Relaxed surfaces of TaZr3N4 (Pm-3m)

Miller indices refer to the conventional cell with roughly a = 4.5 Å. A slab's termination, or an adsorbate's site, needn't be the most stable one. Unless it was free, the lattice is the bulk crystal's, which may come from another functional.

A (100) slab (8 N, 2 Ta and 6 Zr atoms), relaxed in RPBE with the first 8 atoms held:
16
Lattice="4.569 0 0 0 4.569 0 0 0 21.8535" pbc="T T F"
N 2.285 0 6.155
N 0 2.285 6.155
Zr 2.285 2.285 6.335
Ta 0 0 6.44
N 0 0 8.535
Zr 2.285 0 8.535
Zr 0 2.285 8.535
N 2.285 2.285 8.535
N 2.285 0 10.829
N 0 2.285 10.829
Zr 2.285 2.285 10.802
Ta 0 0 10.869
Zr 2.285 0 13
Zr 0 2.285 13
N 0 0 13.163
N 2.285 2.285 13.193

A (100) slab with CO added as an adsorbate (1 C, 16 N, 1 O, 4 Ta and 12 Zr atoms), relaxed in RPBE with the first 16 atoms held:
34
Lattice="4.569 4.569 0 -4.569 4.569 0 0 0 21.8535" pbc="T T F"
N 0 0 6.217
N -2.285 2.285 6.16
N 2.285 2.285 6.16
N 0 4.569 6.217
Zr 0 2.285 6.364
Zr -2.285 4.569 6.364
Zr 2.285 4.569 6.364
Zr 0 6.854 6.364
Ta 0 0 8.535
Zr -2.285 2.285 8.535
N 0 2.285 8.535
Zr 2.285 2.285 8.535
N -2.285 4.569 8.535
Ta 0 4.569 8.535
N 2.285 4.569 8.535
N 0 6.854 8.535
N 0 0 10.739
Zr 0 2.243 10.815
Zr -2.326 4.569 10.816
Zr 2.326 4.569 10.815
Zr 0 6.895 10.815
N -2.285 2.284 10.891
N 2.284 2.285 10.891
N 0 4.569 10.86
Ta 0 4.569 12.912
Ta 0.001 0 13.11
Zr -2.284 2.284 13.059
Zr 2.285 2.285 13.059
N 0 2.381 13.141
N -2.188 4.569 13.142
N 2.188 4.569 13.141
N 0 6.757 13.141
C 0.001 0 15.177
O 0 0 16.353
